Relaxed structures from a DFT study of randomly placed P atoms on Ti sites in Ti (P63/mmc); 12.0 per 100 lattice sites

They can include metastable forms, forms that only their symmetry keeps from distorting, and reference structures, such as a clean host or a free molecule. Many lattices were held, and may come from another functional. Learned potentials proposed many of the starting structures, and made any amorphous part.

A periodic cell (23 P and 169 Ti atoms), relaxed in PBEsol with the lattice free:
192
Lattice="11.2916 0.2031 8.7737 -6.0383 -9.9408 9.0476 5.7715 -9.8848 -9.1563" pbc="T T T"
Ti 5.741 -11.425 -6.052
P 7.075 -8.918 -6.085
Ti 4.561 -8.865 -5.589
Ti 10.272 -10.992 -3.781
Ti 6.161 -12.986 -3.706
Ti 4.491 -10.659 -3.654
Ti 7.507 -10.587 -3.737
P 9.265 -8.808 -3.618
Ti 3.151 -12.945 -3.479
Ti 6.612 -8.204 -3.548
Ti 2.827 -8.425 -3.371
Ti 4.655 -6.365 -3.329
Ti 8.928 -7.164 -1.798
P 10.62 -12.248 -1.729
Ti 5.699 -11.37 -1.503
Ti 4.35 -4.453 -1.368
Ti 7.055 -14.196 -1.305
Ti 4.332 -13.874 -1.308
Ti 8.249 -11.838 -1.279
Ti 10.054 -9.685 -1.272
P 7.37 -9.371 -1.345
Ti 1.583 -13.368 -1.211
Ti 3.005 -11.044 -1.182
Ti 1.081 -9.238 -1.188
Ti 2.855 -16.179 -1.113
Ti 4.821 -8.91 -1.127
P 1.796 -4.437 -1.139
Ti 2.867 -6.947 -0.993
Ti 6.331 -6.868 -0.988
P 12.441 -8.987 -0.927
Ti 9.712 -5.697 0.512
Ti 0.15 -3.395 0.542
Ti 15.165 -10.361 0.625
P 11.8 -13.128 0.667
P 4.676 -10.653 0.72
Ti 9.966 -11.461 0.834
Ti 8.299 -8.218 0.76
Ti -0.574 -18.305 0.903
Ti 5.667 -12.937 0.868
Ti 0.925 -11.513 0.889
Ti -0.294 -8.154 0.929
Ti 11.11 -7.969 0.935
Ti 13.865 -7.886 0.89
Ti 5.816 -3.472 0.855
Ti 2.257 -17.831 0.974
Ti 1.224 -15.04 0.989
P 8.106 -13.109 0.989
Ti 7.135 -10.585 0.995
Ti 12.424 -10.645 0.959
Ti 2.675 -9.134 0.971
Ti 4.529 -5.975 0.993
Ti 3.085 -3.594 0.984
Ti 1.413 -6.006 1.084
Ti 1.414 -0.789 1.113
Ti 7.205 -15.556 1.212
Ti 4.107 -15.293 1.157
Ti 3.13 -12.597 1.276
P -0.692 -13.344 1.518
Ti 5.263 -8.428 1.677
Ti 7.163 -5.831 1.722
Ti 10.067 -13.838 2.406
Ti 9.863 -9.395 2.685
Ti 5.679 -1.618 2.854
Ti 3.651 -19.336 3.039
Ti 12.853 -13.448 2.998
Ti 14.209 -11.052 2.989
Ti 9.753 -4.19 2.956
Ti 0.875 -9.102 3.078
Ti 9.245 -6.879 3.122
Ti 14.289 -6.379 3.097
Ti 1.4 -4.097 3.07
P 7.201 -3.732 3.068
Ti 0.073 -16.527 3.227
Ti 6.705 -13.616 3.219
Ti 8.61 -11.682 3.222
P 11.305 -11.378 3.168
P 3.418 -9.114 3.25
Ti 12.544 -8.883 3.186
Ti 11.644 -6.242 3.203
Ti 5.369 -16.431 3.299
Ti 1.232 -13.749 3.251
Ti 5.055 -11.188 3.311
Ti 7.277 -8.702 3.256
Ti 3.021 -6.695 3.306
Ti -0.112 -6.609 3.339
Ti 4.681 -4.382 3.323
Ti -1.322 -3.933 3.313
Ti 3.027 -2.045 3.253
Ti -0.874 -11.682 3.406
P 5.527 -6.716 3.432
Ti 2.285 -11.236 3.518
Ti -1.849 -9.029 3.5
Ti 2.74 -16.884 3.645
Ti -1.652 -14.345 3.648
Ti 4.021 -14.097 3.712
Ti 8.653 -15.715 3.811
Ti 7.327 -5.594 4.773
P 6.942 -0.795 4.837
Ti 5.073 -8.787 4.97
Ti 8.678 -2.802 5.118
P 8.128 -17.629 5.202
Ti 11.059 -12.878 5.158
Ti 10.028 -10.304 5.187
Ti 6.962 -10.738 5.304
Ti 12.723 -10.67 5.281
Ti 6.022 -3.191 5.268
Ti 6.53 -15.372 5.382
Ti 8.368 -13.372 5.43
P 5.604 -12.941 5.406
Ti 2.226 -8.206 5.366
Ti 11.264 -7.815 5.445
Ti 1.369 -5.649 5.441
Ti 9.975 -5.437 5.41
P 4.155 -15.914 5.505
Ti 1.52 -15.414 5.504
Ti 12.769 -15.009 5.517
Ti -3.111 -13.072 5.498
Ti 0.646 -10.662 5.463
Ti 8.457 -8.063 5.46
Ti 13.159 -5.558 5.454
Ti 10.659 -17.622 5.622
Ti -0.136 -13.272 5.605
Ti 2.686 -12.815 5.579
Ti -0.501 -8.144 5.645
Ti -1.424 -5.58 5.63
Ti 5.799 -18.463 5.69
P 10.258 -15.11 5.708
Ti -2.261 -10.582 5.706
Ti -3.335 -7.894 5.825
Ti 4.739 -6.194 5.826
Ti 3.282 -3.747 5.854
Ti 11.411 -3.209 5.948
P 3.092 -10.371 6.001
Ti 8.472 -15.881 7.212
Ti 4.172 -14.147 7.294
Ti 5.024 -11.342 7.316
Ti 8.491 -11.336 7.278
P 11.082 -11.253 7.284
Ti 6.66 -8.532 7.325
Ti 7.205 -1.348 7.278
Ti 8.793 -18.495 7.534
Ti 6.563 -4.351 7.51
Ti 9.265 -3.678 7.496
Ti 1.104 -9.223 7.615
Ti 9.644 -8.889 7.57
Ti 11.194 -5.979 7.619
Ti 10.671 -1.102 7.623
Ti 5.625 -16.597 7.688
Ti 6.886 -13.574 7.671
Ti -0.598 -11.743 7.704
Ti 4.076 -8.743 7.667
Ti 2.641 -6.539 7.736
Ti 11.342 -16.168 7.817
Ti 10.143 -13.524 7.843
Ti -3.795 -11.823 7.814
Ti 8.314 -6.457 7.793
Ti 1.34 -14.396 7.916
Ti 2.301 -11.693 7.934
Ti -4.704 -9.172 7.909
Ti -1.802 -8.964 7.925
Ti -0.076 -6.653 8.038
P 5.219 -6.522 8.244
Ti 4.028 -4.36 8.723
Ti 6.768 -10.585 9.325
Ti 9.71 -10.727 9.622
P 1.841 -8.069 9.656
Ti 9.519 -15.456 9.841
Ti 5.159 -12.749 9.811
Ti -2.034 -10.837 9.761
Ti 8.483 -2.982 9.775
Ti 6.585 -15.254 9.865
Ti 2.514 -13.271 9.907
Ti 0.769 -10.467 9.867
Ti 3.643 -10.06 9.939
Ti 8.293 -8.271 9.945
Ti 9.799 -5.441 9.886
Ti 5.784 -8.267 9.998
Ti 6.699 -5.569 10.056
Ti 8.098 -12.984 10.176
Ti -0.646 -8.09 10.321
Ti 3.874 -6.786 10.412
Ti 2.39 -11.363 11.878
Ti 7.747 -11.024 11.982
Ti 4.969 -11.258 12.14
Ti 1.393 -8.69 12.109
Ti 8.326 -6.217 12.233
Ti 6.474 -13.72 12.417
Ti 3.993 -8.602 12.414
Ti 6.641 -8.578 12.538
Ti 5.566 -6.063 12.581
Ti 6.211 -10.565 14.4
Ti 3.223 -10.147 14.438

A periodic cell (23 P and 169 Ti atoms), relaxed in PBEsol with the lattice free:
192
Lattice="-8.191 9.3514 -4.6171 -2.5125 4.6575 13.4014 12.2078 10.4872 0.0323" pbc="T T T"
Ti -5.315 11.18 -4.125
Ti -6.833 8.748 -3.495
P -2.348 11.319 -3.495
Ti -3.804 13.647 -3.536
Ti 3.641 16.132 -3.435
Ti 0.827 16.12 -3.176
Ti -1.035 13.626 -3.112
Ti -3.964 9.09 -2.862
Ti 3.956 17.828 -1.66
Ti -6.266 10.34 -1.515
Ti -2.406 3.068 -1.355
Ti -3.89 11.776 -1.354
Ti 0.475 8.488 -1.262
P -0.756 15.461 -1.284
Ti 3.022 20.477 -1.273
Ti -2.231 7.806 -1.203
Ti -1.384 10.587 -1.22
Ti 6.718 12.94 -1.187
Ti 3.931 13.057 -1.188
Ti 5.64 15.431 -1.226
Ti 1.21 17.906 -1.214
Ti 3.476 8.528 -1.149
Ti 0.771 13.41 -1.072
Ti -0.947 5.607 -1
Ti 1.839 6.091 -0.99
Ti 2.702 15.397 -0.971
Ti -3.821 5.388 -0.928
Ti -5.485 7.517 -0.877
Ti 2.127 10.974 -0.884
Ti -1.871 13.301 -0.473
Ti 8.226 11.103 -0.31
P 4.732 19.287 0.041
P -5.894 12.107 0.109
Ti -3.697 9.288 0.314
Ti 4.586 11.218 0.521
P -0.995 8.881 0.778
Ti 0.769 16.133 0.814
Ti 1.802 9.112 0.92
P -2.66 11.482 0.877
Ti 4.195 16.666 0.89
Ti -0.152 18.845 0.936
Ti -1.46 4.161 1.018
Ti 1.539 4.194 0.977
Ti 0.138 1.866 1.099
Ti -7.915 10.973 1.094
Ti 0.013 11.329 1.134
Ti 2.347 13.363 1.073
Ti -2.055 15.75 1.053
P 6.709 16.286 1.084
Ti 2.545 18.799 1.091
Ti 6.226 6.795 1.175
Ti 7.27 9.401 1.247
Ti 10.235 9.575 1.18
Ti -4.105 13.615 1.195
Ti 5.161 14.032 1.197
Ti 8.082 14.033 1.206
Ti 2.977 6.659 1.306
P 9.877 12.203 1.289
P -0.219 13.797 1.321
Ti 0.119 6.688 1.431
Ti -2.857 6.927 1.363
P 6.698 12.036 1.412
Ti 4.609 8.794 1.512
Ti -6.429 8.088 1.979
Ti -4.844 11.038 2.053
Ti -2.23 9.89 2.762
Ti 2.585 10.923 2.783
Ti -1.998 12.825 2.906
Ti 0.343 9.277 2.983
Ti 2.633 15.54 2.966
Ti -1.672 17.903 2.974
P -1.4 5.469 3.092
Ti 5.346 10.879 3.178
Ti 8.367 11.249 3.183
Ti -0.357 15.462 3.204
Ti -3.863 5.351 3.263
Ti 4.847 6.117 3.346
Ti 1.038 13.068 3.343
Ti 1.205 17.798 3.295
P 3.78 17.792 3.32
Ti 0.346 3.668 3.387
Ti -4.45 8.502 3.408
P -6.643 10.078 3.401
Ti -3.303 15.288 3.406
Ti 5.566 16.003 3.445
Ti 3.125 20.279 3.398
Ti 2.652 4.936 3.519
Ti 2.922 8.244 3.508
Ti -7.332 12.462 3.503
Ti 6.714 13.473 3.534
Ti 6.608 8.429 3.594
P -4.66 12.981 3.591
Ti 4.068 13.373 3.627
Ti 9.994 13.511 3.584
Ti -6.02 15.045 3.625
Ti 0.509 6.715 4.189
Ti -2.344 7.46 4.242
Ti 0.257 11.309 4.977
P -0.753 9.076 5.116
Ti -5.052 10.948 5.075
Ti 5.48 18.669 5.091
Ti -2.527 10.745 5.396
Ti -0.823 13.772 5.377
Ti -0.319 18.667 5.385
Ti 1.319 21.173 5.425
Ti 4.72 9.161 5.458
Ti 3.339 11.471 5.464
Ti 6.317 11.606 5.486
P 9.771 11.768 5.464
Ti 0.896 16.069 5.505
Ti -1.879 16.304 5.452
Ti 3.707 16.335 5.493
Ti -3.082 18.69 5.541
Ti 2.65 18.826 5.527
Ti -1.582 5.158 5.595
Ti -9.418 13.073 5.56
Ti 2.312 13.946 5.565
Ti -4.855 16.302 5.611
Ti 7.45 16.718 5.617
Ti -7.866 10.806 5.692
Ti -6.459 13.284 5.704
Ti -3.663 13.702 5.732
Ti 8.18 13.862 5.658
Ti 3.09 6.736 5.82
Ti 1.65 9.004 5.76
Ti 1.129 4.46 5.924
P -4.163 8.702 5.95
Ti 5.065 13.995 6.161
P 0.556 6.725 6.589
Ti -1.853 7.781 6.93
Ti -0.586 10.266 7.467
Ti 0.768 12.79 7.473
Ti 10.313 13.45 7.452
Ti -6.266 9.837 7.59
Ti 8.44 11.117 7.6
Ti -2.002 12.615 7.6
Ti 1.269 17.807 7.637
Ti 4.206 18.093 7.599
Ti -3.423 5.247 7.677
Ti -4.977 12.259 7.722
P 3.415 12.938 7.745
Ti -5.765 14.949 7.748
Ti -0.375 15.253 7.738
Ti -0.085 20.269 7.698
Ti 5.305 11.139 7.789
Ti -3.141 15.418 7.799
Ti 5.932 16.025 7.813
Ti -4.569 17.719 7.846
Ti -1.596 17.778 7.756
Ti 3.766 8.563 7.934
Ti -3.367 10.077 7.921
Ti 2.227 10.655 7.851
Ti 7.002 13.368 7.927
Ti -2.879 20.208 7.876
Ti 2.797 20.323 7.89
Ti 1.502 22.703 7.91
Ti -7.691 12.876 7.974
Ti 2.817 15.472 7.989
Ti -0.717 5.546 8.322
Ti -4.606 7.709 8.308
Ti 1.006 8.17 8.549
Ti -1.261 8.601 9.602
Ti 4.943 14.038 9.574
P 4.31 16.598 9.667
Ti 1.962 13.412 9.781
Ti -3.678 13.591 9.844
Ti -0.775 13.548 9.882
Ti 2.537 18.282 9.92
Ti -5.232 10.715 10.028
Ti -7.982 10.948 9.966
Ti 0.55 11.009 9.995
Ti 3.752 11.576 10.045
Ti 0.708 15.954 9.967
Ti -0.351 18.436 9.973
Ti 5.424 18.865 10.028
P 2.525 9.355 10.148
Ti 6.586 11.734 10.131
Ti 8.3 14.189 10.062
Ti -2.763 6.315 10.161
Ti -2.347 11.158 10.172
Ti -2.076 16.014 10.238
P -3.566 8.869 10.289
Ti 6.616 16.199 10.461
Ti 0.252 6.242 10.661
Ti 2.883 15.399 11.302
Ti 0.839 8.494 11.819
Ti -1.913 7.925 12.138
P -1.334 5.347 12.343
Ti 2.225 10.796 12.343
Ti 3.798 13.157 12.31
Ti 6.63 13.391 12.316
Ti 8.388 15.758 12.481

A periodic cell (23 P and 169 Ti atoms), relaxed in PBEsol with the lattice free:
192
Lattice="1.1272 -2.4521 13.3517 -13.3305 -7.8639 0.2453 6.9008 -12.074 -4.5505" pbc="T T T"
Ti -6.81 -18.374 -3.502
Ti 4.98 -13.06 -3.387
Ti 0.587 -15.813 -3.334
P -0.464 -13.542 -3.27
Ti -2.23 -15.647 -3.179
Ti 1.932 -12.548 -3.162
Ti 3.649 -10.446 -2.826
Ti -0.325 -11.547 -1.769
P 5.625 -11.388 -1.567
P -5.972 -15.855 -1.532
Ti -1.254 -8.713 -1.413
Ti -3.501 -16.489 -1.247
Ti -3.028 -11.313 -1.187
Ti 1.08 -14.102 -1.138
Ti 2.954 -6.99 -1.115
Ti 1.254 -3.817 -1.148
Ti -5.343 -18.36 -1.033
Ti -0.466 -16.622 -0.972
Ti -7.41 -13.873 -0.963
Ti -4.431 -13.905 -0.959
Ti -1.714 -13.909 -0.963
Ti 3.827 -13.257 -1.041
Ti 1.457 -9.414 -1.049
Ti -4.409 -8.968 -1.004
Ti -2.851 -6.326 -1.047
Ti -9.411 -12.012 -0.933
Ti -8.159 -16.777 -0.779
Ti -5.748 -11.502 -0.666
Ti -0.048 -6.192 -0.701
P 1.829 -11.852 -0.566
Ti 3.743 -10.65 0.414
Ti -1.587 -10.414 0.837
Ti -5.688 -15.756 0.922
Ti -0.343 -12.756 0.939
Ti -2.361 -15.589 1.037
P -4.144 -10.504 1.017
Ti -6.857 -18.671 1.141
P -6.051 -13.295 1.138
Ti -6.118 -8.951 1.1
Ti -0.107 -3.346 1.127
Ti 0.623 -15.335 1.219
Ti -3.442 -12.895 1.207
Ti -7.834 -11.247 1.231
Ti -8.857 -8.589 1.193
Ti -0.312 -8.162 1.205
Ti -10.618 -6.542 1.177
Ti -4.551 -5.764 1.154
Ti 1.754 -5.504 1.151
Ti -3.859 -17.889 1.269
Ti -0.627 -17.775 1.346
Ti -8.915 -13.8 1.263
P 4.796 -12.805 1.3
Ti -10.636 -10.863 1.291
Ti 2.416 -8.184 1.349
Ti -7.865 -6.094 1.3
Ti -3.214 -8.218 1.408
Ti -3.733 -3.09 1.368
Ti 1.281 -10.483 1.51
Ti 2.358 -13.003 1.631
Ti -1.825 -5.807 1.576
Ti -12.443 -8.571 1.913
Ti -8.319 -16.441 1.972
Ti -5.751 -11.532 2.922
Ti 2.532 -16.297 3
Ti -6.075 -6.952 3.147
Ti -1.808 -13.948 3.163
Ti -3.063 -11.046 3.21
Ti -1.71 -3.707 3.168
Ti 1.31 -3.701 3.228
Ti -2.09 -18.94 3.257
Ti -6.209 -16.789 3.346
Ti -4.76 -14.152 3.342
Ti -7.397 -14.022 3.254
P 0.728 -13.797 3.313
Ti 5.335 -11.423 3.255
Ti -0.317 -11.336 3.327
Ti -7.517 -9.288 3.328
P -3.506 -6.639 3.339
Ti 0.194 -6.387 3.306
Ti -3.322 -16.474 3.364
Ti 3.107 -6.721 3.397
Ti 4.206 -14.118 3.497
Ti -10.319 -9.313 3.499
P 0.943 -8.798 3.502
Ti 3.22 -9.833 3.644
Ti -0.222 -16.092 3.732
Ti -9.313 -11.983 3.671
Ti -1.638 -8.495 3.669
Ti -4.854 -19.003 3.838
Ti -9.139 -6.891 3.765
Ti -4.417 -4.341 3.767
Ti -4.502 -8.927 4.105
Ti -0.382 -1.474 4.102
Ti 2.27 -12.182 4.494
P -0.194 -3.694 5.248
Ti -5.9 -20.807 5.404
Ti -8.108 -15.968 5.378
Ti -3.185 -13.032 5.363
Ti -1.818 -5.712 5.375
Ti 1.395 -5.654 5.389
P -3.218 -17.999 5.501
Ti -5.056 -16.202 5.535
Ti 2.247 -14.55 5.504
Ti -6.474 -13.392 5.53
Ti -0.367 -13.272 5.523
Ti -7.601 -10.898 5.493
Ti 0.598 -10.36 5.549
Ti -0.778 -17.965 5.614
Ti 4.831 -13.013 5.595
Ti -4.993 -11.141 5.61
Ti -2.287 -10.441 5.64
Ti 2.419 -8.251 5.606
Ti -4.688 -6.327 5.626
Ti -2.666 -3.11 5.569
Ti -7.102 -18.264 5.748
Ti -2.236 -15.506 5.654
Ti -11.056 -10.826 5.746
Ti -6.634 -8.251 5.653
Ti -11.69 -8.203 5.658
Ti -9.231 -8.791 5.931
P -2.811 -8.026 5.954
P 0.234 -15.685 6.129
Ti -9.225 -13.704 6.112
Ti -0.286 -7.929 6.108
Ti 3.554 -10.786 6.571
P 1.478 -12.246 6.998
Ti -0.206 -1.792 7.023
Ti -4.9 -18.97 7.064
Ti 6.271 -14.483 7.402
Ti -4.621 -9.047 7.406
Ti -4.713 -14.245 7.547
P -7.315 -14.487 7.614
P -2.155 -13.911 7.617
Ti 1.108 -4.293 7.592
Ti -2.103 -19.256 7.718
Ti -9.313 -11.652 7.678
P -1.763 -4.32 7.671
Ti -3.271 -16.599 7.823
Ti 2.049 -16.33 7.834
Ti 5.886 -11.816 7.844
Ti -3.511 -11.635 7.813
Ti 2.187 -6.698 7.846
Ti -6.152 -16.695 7.865
Ti 3.56 -13.615 7.905
Ti -0.813 -11.674 7.879
Ti -7.55 -9.487 7.897
Ti 4.342 -8.437 7.893
Ti -6.554 -12.135 8.039
Ti -6.009 -6.71 7.98
Ti -3.081 -6.608 8.028
Ti -0.612 -16.844 8.073
Ti 1.562 -9.544 8.123
Ti -1.87 -9.151 8.08
P 4.417 -16.067 8.223
Ti 0.483 -14.215 8.246
Ti -10.942 -9.63 8.185
Ti -0.496 -6.355 8.247
Ti -0.248 -3.308 9.448
Ti -3.897 -18.658 9.561
Ti -8.979 -13.656 9.599
Ti 1.733 -12.143 9.557
Ti 4 -10.499 9.572
Ti -1.743 -15.282 9.968
Ti -6.388 -14.348 9.985
Ti -3.66 -13.328 10.021
Ti -9.403 -8.469 9.963
Ti -5.009 -5.406 9.963
Ti -6.647 -18.014 10.123
P -0.742 -12.883 10.095
Ti -8.156 -11.109 10.05
Ti -5.03 -10.945 10.054
Ti -0.054 -8.653 10.113
Ti -6.463 -8.599 10.076
Ti -3.722 -8.485 10.125
Ti -4.498 -16.111 10.167
Ti -2.171 -10.851 10.153
Ti 2.744 -7.856 10.187
Ti -2.518 -4.388 10.243
Ti -10.891 -11.584 10.256
Ti 0.657 -5.797 10.306
P -1.767 -6.841 10.379
P -8.164 -16.103 10.56
P 1.904 -10.039 10.775
Ti -6.491 -12.209 12.033
Ti -10.918 -9.396 12.087
Ti -3.481 -6.503 12.175
Ti -7.77 -9.602 12.274
Ti -6.218 -7.092 12.252
Ti -9.325 -11.773 12.487
Ti -4.997 -9.418 12.513
Ti 1.284 -3.938 12.539
Ti -0.848 -5.959 12.62
